Relaxed crystal structures

Li2PbTeO6 (Pnn2), relaxed in r2SCAN+rVV10:
{"group": "Pnn2", "cell": {"a": 4.954, "b": 5.282, "c": 8.709}, "sites": [["Li", "2a", 0, 0, 0], ["Li", "2b", 0, 0.5, 0.3831], ["Pb", "2a", 0, 0, 0.5924], ["Te", "2b", 0, 0.5, 0.7865], ["O", "4c", 0.211, 0.3491, 0.6213], ["O", "4c", 0.2142, 0.8014, 0.7846], ["O", "4c", 0.222, 0.3272, 0.9354]]}

Li2NiTeO6 (Pnn2), relaxed in r2SCAN+rVV10:
{"group": "Pnn2", "cell": {"a": 4.757, "b": 4.958, "c": 8.078}, "sites": [["Li", "2a", 0, 0, 0], ["Li", "2b", 0, 0.5, 0.3952], ["Ni", "2a", 0, 0, 0.6029], ["Te", "2b", 0, 0.5, 0.7886], ["O", "4c", 0.2028, 0.3186, 0.6116], ["O", "4c", 0.2059, 0.8322, 0.7699], ["O", "4c", 0.2565, 0.3413, 0.944]]}

Li2PbTeO6 (R-3), relaxed in r2SCAN+rVV10:
{"group": "R-3", "cell": {"a": 5.344, "c": 28.521}, "sites": [["Li", "6c", 0, 0, 0.6883], ["Li", "6c", 0, 0, 0.8176], ["Pb", "6c", 0, 0, 0.4249], ["Te", "6c", 0, 0, 0.0796], ["O", "18f", 0.2868, 1.0038, 0.1231], ["O", "18f", 0.2946, 0.3186, 0.045]]}

Li2PbTeO6 (C2), relaxed in r2SCAN+rVV10:
{"group": "C2", "cell": {"a": 5.459, "b": 9.29, "c": 5.198, "beta": 114.43}, "sites": [["Li", "4c", 0.1472, 0, 0.3452], ["Te", "2a", 0, 0.3337, 0], ["Pb", "2a", 0, 0.6722, 0], ["O", "4c", 0.7272, 0.9871, 0.2412], ["O", "4c", 0.2432, 0.1879, 0.23], ["O", "4c", 0.2899, 0.8362, 0.2188]]}

Li2NiTeO6 (P-31c), relaxed in r2SCAN+rVV10:
{"group": "P-31c", "cell": {"a": 4.934, "c": 9.268}, "sites": [["Li", "4f", "1/3", "2/3", 0.5419], ["Ni", "2c", "1/3", "2/3", 0.25], ["Te", "2a", 0, 0, 0.25], ["O", "12i", 0.0387, 0.3446, 0.1357]]}

Na2NiTeO6 (R-3), relaxed in r2SCAN+rVV10:
{"group": "R-3", "cell": {"a": 5.033, "c": 31.462}, "sites": [["Na", "6c", 0, 0, 0.1765], ["Na", "6c", 0, 0, 0.3195], ["Ni", "6c", 0, 0, 0.0828], ["Te", "6c", 0, 0, 0.4191], ["O", "18f", 0.0004, 0.3828, 0.7167], ["O", "18f", 0.0129, 0.6296, 0.7849]]}

Li2PbTeO6 (P312), relaxed in r2SCAN+rVV10:
{"group": "P312", "cell": {"a": 5.066, "c": 4.611}, "sites": [["Li", "1a", 0, 0, 0], ["Li", "1b", 0, 0, 0.5], ["Pb", "1c", "1/3", "2/3", 0], ["Te", "1f", "2/3", "1/3", 0.5], ["O", "6l", 0.3412, 0.0283, 0.265]]}

Li2PbTeO6 (R-3), relaxed in r2SCAN+rVV10:
{"group": "R-3", "cell": {"a": 5.174, "c": 14.309}, "sites": [["Li", "6c", 0, 0, 0.2915], ["Pb", "3b", 0, 0, 0.5], ["Te", "3a", 0, 0, 0], ["O", "18f", 0.0193, 0.3187, 0.0743]]}

Li2SnTeO6 (R3), relaxed in r2SCAN+rVV10:
{"group": "R3", "cell": {"a": 5.105, "c": 13.578}, "sites": [["Li", "3a", 0, 0, 0.283], ["Li", "3a", 0, 0, 0.777], ["Sn", "3a", 0, 0, 0.4953], ["Te", "3a", 0, 0, 0.9913], ["O", "9b", 0.033, 0.3341, 0.0647], ["O", "9b", 0.637, 0.9578, 0.57]]}

Li2PbTeO6 (Pnn2), relaxed in r2SCAN+rVV10:
{"group": "Pnn2", "cell": {"a": 4.748, "b": 5.006, "c": 9.086}, "sites": [["Li", "2a", 0, 0, 0], ["Li", "2b", 0, 0.5, 0.4932], ["Te", "2a", 0, 0, 0.3251], ["Pb", "2a", 0, 0, 0.6765], ["O", "4c", 0.2923, 0.3268, 0.982], ["O", "4c", 0.2421, 0.3138, 0.34], ["O", "4c", 0.2766, 0.3526, 0.6697]]}
